Relaxed structures from a DFT study of an adlayer of Me-amd on Co(0001)

They can include metastable forms and reference structures, such as a clean host or a free molecule. Learned potentials proposed many of the starting structures, and made any amorphous part.

A slab (C20Co100H45N10, net moment 164.4 μB), relaxed in rev-vdW-DF2 with the first 50 atoms held:
175
Lattice="12.3913 0 0 -6.1956 10.7311 0 0 0 25" pbc="T T F"
Co 0 1.431 6
Co 2.478 1.431 6
Co 4.956 1.431 6
Co 7.435 1.431 6
Co 9.913 1.431 6
Co -1.239 3.577 6
Co 1.239 3.577 6
Co 3.717 3.577 6
Co 6.196 3.577 6
Co 8.674 3.577 6
Co -2.478 5.723 6
Co 0 5.723 6
Co 2.478 5.723 6
Co 4.957 5.723 6
Co 7.435 5.723 6
Co -3.717 7.87 6
Co -1.239 7.87 6
Co 1.239 7.87 6
Co 3.717 7.87 6
Co 6.196 7.87 6
Co -4.957 10.016 6
Co -2.478 10.016 6
Co 0 10.016 6
Co 2.478 10.016 6
Co 4.957 10.016 6
Co 1.239 0.715 8.001
Co 3.717 0.715 8.001
Co 6.196 0.715 8.001
Co 8.674 0.715 8.001
Co 11.152 0.715 8.001
Co 0 2.862 8.001
Co 2.478 2.862 8.001
Co 4.957 2.862 8.001
Co 7.435 2.862 8.001
Co 9.913 2.862 8.001
Co -1.239 5.008 8.001
Co 1.239 5.008 8.001
Co 3.717 5.008 8.001
Co 6.196 5.008 8.001
Co 8.674 5.008 8.001
Co -2.478 7.154 8.001
Co 0 7.154 8.001
Co 2.478 7.154 8.001
Co 4.957 7.154 8.001
Co 7.435 7.154 8.001
Co -3.717 9.3 8.001
Co -1.239 9.3 8.001
Co 1.239 9.3 8.001
Co 3.717 9.3 8.001
Co 6.196 9.3 8.001
Co 0.031 1.431 10.031
Co 4.979 1.417 10.028
Co 9.904 1.416 10.029
Co -1.232 3.59 10.025
Co 3.694 3.564 10.03
Co 6.189 3.601 10.026
Co 8.675 3.57 9.991
Co -2.462 5.732 10.036
Co 2.462 5.723 10.015
Co 7.416 5.703 10.011
Co -3.71 7.878 10.027
Co 1.214 7.872 10.017
Co 3.74 7.866 10.02
Co 6.175 7.869 10.01
Co 2.481 10.036 10.013
Co 4.972 10.027 9.996
Co 7.442 1.397 10.065
Co 2.466 1.45 10.085
Co 1.262 3.589 10.063
Co -0.019 5.714 10.084
Co 4.982 5.739 10.07
Co -1.237 7.873 10.088
Co -4.917 10.038 10.061
Co -2.466 9.991 10.073
Co -0.029 10.029 10.062
Co 3.723 0.694 11.929
Co 11.18 0.726 11.919
Co 9.898 2.848 11.906
Co -0.011 2.87 11.933
Co 4.939 2.87 11.905
Co 7.439 2.874 11.908
Co 3.708 5.019 11.902
Co 8.64 4.986 11.898
Co 7.39 7.123 11.862
Co 2.513 7.207 11.889
Co 1.281 9.329 11.902
Co 3.742 9.342 11.907
Co 6.194 9.303 11.901
Co 1.239 5.063 12.034
Co -2.533 7.147 12.014
Co 0.023 7.119 12.042
Co 1.246 0.698 12.123
Co 8.715 0.722 12.134
Co 6.218 0.767 12.091
Co 2.475 2.891 12.143
Co -1.311 4.97 12.072
Co 6.169 4.983 12.146
Co 4.938 7.18 12.125
Co -3.682 9.244 12.063
Co -1.146 9.275 12.116
N 0.758 6.135 13.806
H 7.179 7.353 13.773
H 2.157 7.704 13.814
N -3.236 8.086 13.795
N 6.331 1.067 14.027
N -1.186 4.939 14.035
N 1.259 0.794 14.076
N 8.622 0.876 14.088
N 2.343 2.828 14.113
N 6.062 5.085 14.11
N 4.94 7.103 14.097
N -1.114 8.915 14.105
H 10.698 0.739 14.23
H 9.53 3.72 14.247
H 4.231 9.054 14.201
H 6.6 9.635 14.16
H 4.339 0.484 14.346
H 4.613 2.227 14.25
H 7.359 3.466 14.253
H 3.608 4.465 14.253
C 1.897 6.801 14.418
C 8.06 7.376 14.441
H 0.895 9.387 14.441
H 2.785 6.173 14.468
C 5.038 1.292 14.637
C -0.14 5.503 14.609
C -2.208 8.405 14.627
C 7.461 1.057 14.734
H 8.332 6.34 14.695
C 1.76 1.821 14.766
C 5.454 6.071 14.776
C 9.826 0.781 14.9
C 3.003 3.838 14.921
C 6.758 4.1 14.918
C -2.109 4.209 14.883
C 4.489 8.236 14.889
C -5.453 10.418 14.853
C -0.004 9.134 15.016
H 1.696 7.2 15.422
H 7.689 7.881 15.351
H -1.594 3.429 15.471
H 6.069 3.447 15.479
H 2.296 4.48 15.465
H 3.6 8.026 15.511
H -4.677 9.977 15.506
H 3.638 10.607 15.534
H 6.082 10.696 15.493
H 9.967 1.647 15.568
H -2.642 4.869 15.596
H 0.204 8.234 15.609
H 5.273 8.6 15.575
H 5.039 1.349 15.741
H 3.696 3.406 15.666
H 7.445 4.568 15.651
H -0.206 9.948 15.728
C 0.022 5.394 16.108
C -2.374 8.176 16.113
C 7.51 1.218 16.238
C 1.678 1.801 16.278
C 5.361 6.043 16.287
H -2.669 7.138 16.327
H 0.096 4.333 16.396
H 8.117 2.096 16.511
H 0.907 5.907 16.494
H -3.183 8.816 16.503
H 0.663 1.533 16.609
H -0.861 5.795 16.626
H 4.42 6.494 16.63
H 7.994 0.342 16.699
H 2.358 1.039 16.698
H 6.527 1.339 16.7
H 1.938 2.763 16.729
H 5.409 5.021 16.678
H -1.47 8.403 16.683
H 6.183 6.615 16.753

A slab (C20Co100H45N10, net moment 164.5 μB), relaxed in rev-vdW-DF2 with the first 50 atoms held:
175
Lattice="12.3913 0 0 -6.1956 10.7311 0 0 0 25" pbc="T T F"
Co 0 1.431 6
Co 2.478 1.431 6
Co 4.956 1.431 6
Co 7.435 1.431 6
Co 9.913 1.431 6
Co -1.239 3.577 6
Co 1.239 3.577 6
Co 3.717 3.577 6
Co 6.196 3.577 6
Co 8.674 3.577 6
Co -2.478 5.723 6
Co 0 5.723 6
Co 2.478 5.723 6
Co 4.957 5.723 6
Co 7.435 5.723 6
Co -3.717 7.87 6
Co -1.239 7.87 6
Co 1.239 7.87 6
Co 3.717 7.87 6
Co 6.196 7.87 6
Co -4.957 10.016 6
Co -2.478 10.016 6
Co 0 10.016 6
Co 2.478 10.016 6
Co 4.957 10.016 6
Co 1.239 0.715 8.001
Co 3.717 0.715 8.001
Co 6.196 0.715 8.001
Co 8.674 0.715 8.001
Co 11.152 0.715 8.001
Co 0 2.862 8.001
Co 2.478 2.862 8.001
Co 4.957 2.862 8.001
Co 7.435 2.862 8.001
Co 9.913 2.862 8.001
Co -1.239 5.008 8.001
Co 1.239 5.008 8.001
Co 3.717 5.008 8.001
Co 6.196 5.008 8.001
Co 8.674 5.008 8.001
Co -2.478 7.154 8.001
Co 0 7.154 8.001
Co 2.478 7.154 8.001
Co 4.957 7.154 8.001
Co 7.435 7.154 8.001
Co -3.717 9.3 8.001
Co -1.239 9.3 8.001
Co 1.239 9.3 8.001
Co 3.717 9.3 8.001
Co 6.196 9.3 8.001
Co 2.469 1.439 10.001
Co 4.952 1.446 10.028
Co 9.902 1.435 10.001
Co -0.01 1.459 10.035
Co 7.431 1.454 10.021
Co -1.236 3.571 10.031
Co 3.73 3.567 10.026
Co 0.022 5.718 10.027
Co 2.456 5.712 10.029
Co 4.975 5.712 10.012
Co -1.253 7.855 10.026
Co 1.241 7.899 10.026
Co 3.722 7.889 10.018
Co 6.212 7.869 9.997
Co -4.944 10.014 10.024
Co -2.492 10.011 10.028
Co 0.015 10.004 10.039
Co 4.937 10.009 10.026
Co 1.204 3.598 10.087
Co 6.188 3.572 10.102
Co 8.643 3.599 10.08
Co -2.502 5.731 10.068
Co 7.453 5.699 10.08
Co -3.696 7.88 10.072
Co 2.481 9.988 10.075
Co 1.217 0.735 11.918
Co 3.7 0.705 11.921
Co 6.174 0.709 11.91
Co 8.689 0.717 11.906
Co 11.139 0.709 11.922
Co 2.457 2.851 11.916
Co 9.916 2.861 11.924
Co -1.217 4.999 11.913
Co 3.723 5.012 11.903
Co 0.046 7.155 11.901
Co 2.498 7.171 11.907
Co 4.957 7.17 11.886
Co 7.434 7.185 11.937
Co -1.252 9.305 11.929
Co 6.187 9.311 11.909
Co 6.204 5.054 12.041
Co 4.897 2.839 12.098
Co 7.403 2.811 12.097
Co -2.438 7.201 12.079
Co -3.764 9.345 12.091
Co 1.235 9.337 12.127
Co 3.744 9.29 12.136
Co -0.02 2.852 12.169
Co 1.277 5.017 12.158
Co 8.721 5.013 12.18
N 6.26 5.522 13.933
N -1.998 7.789 13.932
N 7.219 2.446 14.031
N 4.919 2.606 14.046
H 0.101 7.66 14.039
N -3.696 9.326 14.05
N 0.051 2.943 14.135
N 1.297 4.897 14.136
H 4.261 5.006 14.12
N 3.643 9.194 14.099
N 1.367 9.605 14.081
H 0.988 0.008 14.184
H 2.839 2.386 14.154
H 9.278 2.673 14.246
N 8.527 5.182 14.153
H -0.754 6.121 14.239
H 2.336 6.711 14.246
H 5.694 8.826 14.229
H -0.575 10.399 14.177
H 11.262 1.224 14.267
H 4.563 6.736 14.339
H 8.706 1.016 14.463
C -0.802 7.186 14.481
H -1.933 4.508 14.553
C 4.97 5.735 14.55
C 8.463 2.074 14.673
C 6.079 2.526 14.715
C 7.358 5.535 14.691
C -2.771 8.598 14.671
C 3.695 2.55 14.831
C 0.683 3.916 14.806
C 2.501 9.391 14.763
C -0.628 1.935 14.941
C 1.923 5.952 14.928
C 4.856 9.089 14.895
C 0.232 10.088 14.863
C -4.5 10.228 14.851
C -2.778 4.953 15.093
H 2.305 0.27 15.352
H 3.495 3.478 15.4
H 5.096 10.044 15.393
H 6.708 0.221 15.478
H -0.177 9.322 15.537
H 0.069 1.367 15.583
H 3.703 1.715 15.555
H 10.993 2.372 15.603
H 2.75 5.576 15.555
H 4.968 5.58 15.645
H -2.428 5.875 15.581
H 1.216 6.46 15.603
H -0.694 7.288 15.575
H -5.088 9.708 15.629
H 4.804 8.313 15.681
H 8.483 2.209 15.769
H 9.32 4.255 15.899
C 7.274 5.976 16.14
C 6.031 2.561 16.229
H 6.582 6.824 16.242
C -2.649 8.728 16.174
C 0.671 3.879 16.32
C 2.518 9.391 16.277
H 8.251 6.294 16.514
H -2.28 9.729 16.453
H 5.359 3.366 16.558
H -1.985 7.983 16.625
H -3.639 8.618 16.639
H 5.628 1.626 16.652
H 7.013 2.734 16.681
H 1.012 2.899 16.687
H -0.355 4.019 16.703
H 3.064 8.513 16.655
H 1.514 9.372 16.71
H 3.041 10.282 16.667
H 1.305 4.646 16.771
H 6.915 5.173 16.805

A slab (C24Co100H54N12, net moment 164.4 μB), relaxed in rev-vdW-DF2 with the first 50 atoms held:
190
Lattice="12.3913 0 0 -6.1956 10.7311 0 0 0 25" pbc="T T F"
Co 0 1.431 6
Co 2.478 1.431 6
Co 4.956 1.431 6
Co 7.435 1.431 6
Co 9.913 1.431 6
Co -1.239 3.577 6
Co 1.239 3.577 6
Co 3.717 3.577 6
Co 6.196 3.577 6
Co 8.674 3.577 6
Co -2.478 5.723 6
Co 0 5.723 6
Co 2.478 5.723 6
Co 4.957 5.723 6
Co 7.435 5.723 6
Co -3.717 7.87 6
Co -1.239 7.87 6
Co 1.239 7.87 6
Co 3.717 7.87 6
Co 6.196 7.87 6
Co -4.957 10.016 6
Co -2.478 10.016 6
Co 0 10.016 6
Co 2.478 10.016 6
Co 4.957 10.016 6
Co 1.239 0.715 8.001
Co 3.717 0.715 8.001
Co 6.196 0.715 8.001
Co 8.674 0.715 8.001
Co 11.152 0.715 8.001
Co 0 2.862 8.001
Co 2.478 2.862 8.001
Co 4.957 2.862 8.001
Co 7.435 2.862 8.001
Co 9.913 2.862 8.001
Co -1.239 5.008 8.001
Co 1.239 5.008 8.001
Co 3.717 5.008 8.001
Co 6.196 5.008 8.001
Co 8.674 5.008 8.001
Co -2.478 7.154 8.001
Co 0 7.154 8.001
Co 2.478 7.154 8.001
Co 4.957 7.154 8.001
Co 7.435 7.154 8.001
Co -3.717 9.3 8.001
Co -1.239 9.3 8.001
Co 1.239 9.3 8.001
Co 3.717 9.3 8.001
Co 6.196 9.3 8.001
Co 9.945 1.411 10.004
Co 4.935 1.458 10.043
Co 7.438 1.468 10.003
Co -1.204 3.584 10.044
Co 1.225 3.554 9.994
Co 3.746 3.576 9.994
Co 8.675 3.556 10.01
Co -2.452 5.722 10.035
Co 2.466 5.748 9.995
Co 7.43 5.725 10.035
Co 3.708 7.837 10.044
Co 6.183 7.85 10.035
Co -3.716 7.87 10.044
Co -1.237 7.866 10.035
Co -4.953 10.02 10.036
Co -2.488 10.039 10.035
Co 0.02 10.027 10.01
Co 2.447 10 10.003
Co 4.939 10.027 10.01
Co 0 1.402 10.107
Co 2.474 1.391 10.069
Co 6.223 3.592 10.107
Co -0.032 5.749 10.069
Co 4.996 5.739 10.068
Co 1.215 7.886 10.107
Co 8.675 0.717 11.878
Co 6.217 0.77 11.895
Co 9.949 2.819 11.895
Co 2.532 2.873 11.859
Co 1.222 4.958 11.858
Co 3.684 5.05 11.858
Co 8.71 4.974 11.867
Co -1.226 9.349 11.867
Co 3.662 9.293 11.895
Co 6.149 9.289 11.868
Co 0.067 2.794 12.039
Co 4.983 2.956 12.039
Co 2.386 7.132 12.039
Co 7.427 7.12 11.983
Co -2.44 7.166 11.984
Co -3.744 9.33 11.983
Co 11.093 0.667 12.097
Co 3.806 0.767 12.108
Co 7.508 2.837 12.095
Co -1.239 4.909 12.11
Co 4.87 7.207 12.108
Co 1.227 9.379 12.094
Co 1.27 0.703 12.188
Co 6.195 5.043 12.187
Co -0.026 7.138 12.186
H 2.534 3.002 13.84
H 1.333 4.899 13.844
H 3.57 4.987 13.84
H 8.932 5.286 13.778
N 7.054 6.246 13.805
N -1.496 7.283 13.805
H 6.306 8.947 13.781
H -1.6 9.39 13.777
N -4.314 10.091 13.807
N 0.696 2.015 13.855
N 5.345 3.891 13.854
N 1.398 6.983 13.855
N 3.747 0.629 14.1
N 11.227 0.709 14.061
N 7.408 2.937 14.058
N -1.328 5.034 14.101
N 5.022 7.226 14.1
N 1.195 9.248 14.057
H 7.2 0.548 14.315
H 9.262 2.087 14.319
H 3.368 10.261 14.324
H 5.544 1.527 14.482
H -1.452 3.029 14.486
C 8.251 5.81 14.469
H 3.349 8.339 14.481
C -1.715 8.538 14.468
C -5.291 9.274 14.472
C -0.182 1.359 14.65
C 1.77 2.668 14.563
C 6.354 3.462 14.648
C 4.244 4.496 14.563
C 1.425 5.728 14.566
C -1.441 6.225 14.646
C 6.109 6.728 14.645
C 1.267 8.073 14.648
C -3.424 10.668 14.646
C 10.334 0.003 14.938
C 8.469 2.519 14.933
H -3.599 6.681 14.862
H -4.807 8.369 14.865
H -2.74 8.573 14.861
C 1.026 10.376 14.93
C 4.643 1.258 15.021
C -1.233 3.944 15.024
C 4.032 7.692 15.021
H 1.442 3.545 15.135
H 3.651 3.774 15.138
H 2.348 5.574 15.139
H 2.278 2.011 15.27
H 8.073 5.112 15.299
H 4.559 5.266 15.267
H 0.602 5.618 15.272
H -1.022 8.733 15.298
H 6.586 9.777 15.302
H 4.197 2.16 15.469
H 8.87 3.367 15.5
H -0.23 3.88 15.472
H 3.473 6.857 15.471
H 4.672 9.964 15.508
H 0.09 10.3 15.496
H 9.855 0.656 15.683
H 8.144 1.779 15.681
H 1.828 10.466 15.679
H 4.916 0.617 15.873
H -1.925 4.03 15.875
H 4.453 8.249 15.871
C -0.132 1.421 16.163
C 6.277 3.474 16.162
C -1.57 6.364 16.156
C 6.292 6.771 16.156
C 1.296 8.003 16.162
C -3.477 10.489 16.157
H 11.315 1.841 16.546
H 0.685 2.037 16.547
H 6.384 2.446 16.544
H 5.337 3.877 16.546
H -2.44 5.794 16.518
H 7.249 6.364 16.49
H 1.418 6.988 16.548
H -1.701 7.396 16.488
H 6.237 7.809 16.517
H 2.132 8.611 16.543
H -4.305 9.86 16.49
H -2.548 10.021 16.517
H -0.045 0.421 16.614
H 7.101 4.047 16.612
H 0.386 8.429 16.611
H 2.644 0.722 16.683
H -0.698 5.947 16.683
H 5.491 6.227 16.682

A slab (C24Co100H54N12, net moment 164.9 μB), relaxed in rev-vdW-DF2 with the first 50 atoms held:
190
Lattice="12.3913 0 0 -6.1956 10.7311 0 0 0 25" pbc="T T F"
Co 0 1.431 6
Co 2.478 1.431 6
Co 4.956 1.431 6
Co 7.435 1.431 6
Co 9.913 1.431 6
Co -1.239 3.577 6
Co 1.239 3.577 6
Co 3.717 3.577 6
Co 6.196 3.577 6
Co 8.674 3.577 6
Co -2.478 5.723 6
Co 0 5.723 6
Co 2.478 5.723 6
Co 4.957 5.723 6
Co 7.435 5.723 6
Co -3.717 7.87 6
Co -1.239 7.87 6
Co 1.239 7.87 6
Co 3.717 7.87 6
Co 6.196 7.87 6
Co -4.957 10.016 6
Co -2.478 10.016 6
Co 0 10.016 6
Co 2.478 10.016 6
Co 4.957 10.016 6
Co 1.239 0.715 8.001
Co 3.717 0.715 8.001
Co 6.196 0.715 8.001
Co 8.674 0.715 8.001
Co 11.152 0.715 8.001
Co 0 2.862 8.001
Co 2.478 2.862 8.001
Co 4.957 2.862 8.001
Co 7.435 2.862 8.001
Co 9.913 2.862 8.001
Co -1.239 5.008 8.001
Co 1.239 5.008 8.001
Co 3.717 5.008 8.001
Co 6.196 5.008 8.001
Co 8.674 5.008 8.001
Co -2.478 7.154 8.001
Co 0 7.154 8.001
Co 2.478 7.154 8.001
Co 4.957 7.154 8.001
Co 7.435 7.154 8.001
Co -3.717 9.3 8.001
Co -1.239 9.3 8.001
Co 1.239 9.3 8.001
Co 3.717 9.3 8.001
Co 6.196 9.3 8.001
Co 4.947 1.421 9.988
Co 9.943 1.413 10.035
Co 7.449 1.468 10.012
Co -1.208 3.574 10.033
Co 1.22 3.562 10.003
Co 3.725 3.595 9.981
Co 8.679 3.585 10.039
Co -2.481 5.717 10.042
Co 2.499 5.738 10.043
Co 7.431 5.722 10.039
Co -1.218 7.847 10.047
Co 3.701 7.843 10.043
Co -3.694 7.884 10.021
Co 6.165 7.867 10
Co -4.949 10.022 10.049
Co -2.489 10.017 10.023
Co 0.021 10.007 9.996
Co 2.46 10.004 10.011
Co 4.938 10.041 10.03
Co -0.004 1.391 10.136
Co 2.468 1.39 10.05
Co 6.24 3.605 10.058
Co -0.026 5.745 10.074
Co 4.983 5.73 10.082
Co 1.229 7.848 10.125
Co 2.52 2.855 11.849
Co 6.24 0.723 11.884
Co 8.673 0.689 11.923
Co 5.001 2.845 11.85
Co 9.921 2.82 11.905
Co 1.244 4.989 11.88
Co 7.419 7.22 11.868
Co -1.208 9.331 11.874
Co 3.665 9.304 11.918
Co 6.147 9.324 11.882
Co 3.809 0.725 12.01
Co 0.035 2.782 12.029
Co -1.282 4.922 12.014
Co 3.763 4.973 11.972
Co 8.629 5.044 11.984
Co -2.432 7.176 11.98
Co 4.908 7.2 12.031
Co 1.231 9.35 12.014
Co -3.734 9.351 12.009
Co 7.493 2.817 12.092
Co 2.409 7.18 12.124
Co 1.271 0.707 12.233
Co 6.192 5.011 12.184
Co 11.058 0.653 12.25
Co -0.014 7.2 12.318
H 0.835 4.988 13.603
H 2.326 3.319 13.726
H 7.934 7.351 13.713
N 4.632 4.809 13.806
N 7.675 5.269 13.79
N -1.59 7.165 13.832
N 4.006 0.54 13.938
N 0.69 2.006 13.86
H 4.382 2.748 13.857
N -1.624 4.897 13.95
H -1.647 9.22 13.895
N -4.151 10.118 13.914
H 5.88 1.394 13.975
N 7.729 3.003 14.044
N 4.632 7.076 13.965
H 6.603 8.87 14.005
N 1.371 7.023 14.053
H 4.599 9.115 14.096
H 10.488 2.852 14.154
N 11.209 0.74 14.284
H 7.94 0.967 14.413
C 1.372 5.609 14.373
C 1.782 2.72 14.484
C 4.638 3.568 14.545
H 2.378 5.212 14.533
C 7.71 6.55 14.452
C 5.257 0.759 14.619
C 7.703 4.195 14.609
C 4.609 5.918 14.582
C -1.612 6.043 14.587
C -1.691 8.38 14.594
C -3.16 10.699 14.624
C -0.133 1.392 14.748
C -5.136 9.412 14.7
C -1.63 3.721 14.763
C 4.492 8.255 14.766
H -0.39 10.549 14.773
H 3.255 10.499 14.869
C 7.888 1.913 14.965
H 2.505 2.056 14.959
H 5.611 3.354 14.993
H 6.772 6.796 14.965
H -2.653 8.421 15.126
N 1.324 9.118 15.132
H 1.432 3.445 15.237
H -0.626 3.56 15.179
H 0.746 5.359 15.243
H 8.538 6.633 15.172
C 1.412 7.812 15.182
H 3.511 8.323 15.242
C 10.339 0.213 15.321
H -0.871 8.517 15.31
H -5.766 10.059 15.31
H 3.884 3.543 15.351
H -4.675 8.675 15.379
H 5.142 1.269 15.594
H 8.799 2.044 15.556
H 10.073 3.787 15.615
H 5.266 8.328 15.551
H 7.06 1.863 15.691
H 4.644 10.183 15.943
H 10.035 0.993 16.034
C 7.664 4.321 16.12
C 4.554 5.792 16.085
C -1.601 6.082 16.103
C -3.089 10.664 16.14
H 7.398 0.135 16.281
C 0.089 1.498 16.25
H 3.618 5.316 16.412
C 1.328 9.793 16.419
H 3.251 0.947 16.546
H 1.066 1.903 16.517
H 6.835 3.725 16.534
H 5.362 5.152 16.452
H -0.845 5.391 16.507
H 7.543 5.354 16.458
H -2.565 5.761 16.524
H -1.393 7.079 16.497
H -2.223 10.075 16.48
H 8.568 3.91 16.592
H 1.745 6.103 16.586
H 4.627 6.76 16.588
C 1.574 7.178 16.568
H -3.987 10.244 16.601
H -0.011 0.521 16.743
H -0.679 2.142 16.71
H 2.266 9.652 16.995
H 2.421 7.653 17.085
H 0.503 9.465 17.087
H 0.69 7.388 17.187

A slab (Co100, net moment 165.6 μB), relaxed in rev-vdW-DF2 with the first 50 atoms held:
100
Lattice="12.3913 0 0 -6.1956 10.7311 0 0 0 25" pbc="T T F"
Co 0 1.431 6
Co 2.478 1.431 6
Co 4.956 1.431 6
Co 7.435 1.431 6
Co 9.913 1.431 6
Co -1.239 3.577 6
Co 1.239 3.577 6
Co 3.717 3.577 6
Co 6.196 3.577 6
Co 8.674 3.577 6
Co -2.478 5.723 6
Co 0 5.723 6
Co 2.478 5.723 6
Co 4.957 5.723 6
Co 7.435 5.723 6
Co -3.717 7.87 6
Co -1.239 7.87 6
Co 1.239 7.87 6
Co 3.717 7.87 6
Co 6.196 7.87 6
Co -4.957 10.016 6
Co -2.478 10.016 6
Co 0 10.016 6
Co 2.478 10.016 6
Co 4.957 10.016 6
Co 1.239 0.715 8.001
Co 3.717 0.715 8.001
Co 6.196 0.715 8.001
Co 8.674 0.715 8.001
Co 11.152 0.715 8.001
Co 0 2.862 8.001
Co 2.478 2.862 8.001
Co 4.957 2.862 8.001
Co 7.435 2.862 8.001
Co 9.913 2.862 8.001
Co -1.239 5.008 8.001
Co 1.239 5.008 8.001
Co 3.717 5.008 8.001
Co 6.196 5.008 8.001
Co 8.674 5.008 8.001
Co -2.478 7.154 8.001
Co 0 7.154 8.001
Co 2.478 7.154 8.001
Co 4.957 7.154 8.001
Co 7.435 7.154 8.001
Co -3.717 9.3 8.001
Co -1.239 9.3 8.001
Co 1.239 9.3 8.001
Co 3.717 9.3 8.001
Co 6.196 9.3 8.001
Co -0.002 1.432 10.047
Co 2.476 1.432 10.047
Co 4.954 1.432 10.047
Co 7.433 1.432 10.047
Co 9.911 1.432 10.047
Co -1.241 3.578 10.047
Co 1.237 3.578 10.047
Co 3.715 3.578 10.047
Co 6.194 3.578 10.047
Co 8.672 3.578 10.047
Co -2.48 5.724 10.047
Co -0.002 5.725 10.047
Co 2.476 5.724 10.047
Co 4.955 5.725 10.047
Co 7.433 5.724 10.047
Co -3.72 7.871 10.047
Co -1.241 7.871 10.047
Co 1.237 7.871 10.047
Co 3.715 7.871 10.047
Co 6.194 7.871 10.047
Co -4.959 10.017 10.047
Co -2.48 10.017 10.047
Co -0.002 10.017 10.047
Co 2.476 10.017 10.047
Co 4.954 10.017 10.047
Co 1.236 0.717 11.989
Co 3.714 0.717 11.989
Co 6.193 0.717 11.988
Co 8.671 0.717 11.988
Co 11.149 0.717 11.988
Co -0.003 2.863 11.988
Co 2.475 2.864 11.989
Co 4.953 2.863 11.988
Co 7.432 2.863 11.988
Co 9.91 2.863 11.988
Co -1.242 5.01 11.988
Co 1.236 5.01 11.988
Co 3.715 5.01 11.988
Co 6.193 5.01 11.988
Co 8.671 5.01 11.988
Co -2.482 7.156 11.988
Co -0.003 7.156 11.988
Co 2.475 7.155 11.988
Co 4.954 7.156 11.988
Co 7.432 7.156 11.988
Co -3.72 9.302 11.988
Co -1.242 9.302 11.989
Co 1.236 9.302 11.989
Co 3.714 9.302 11.989
Co 6.193 9.302 11.989
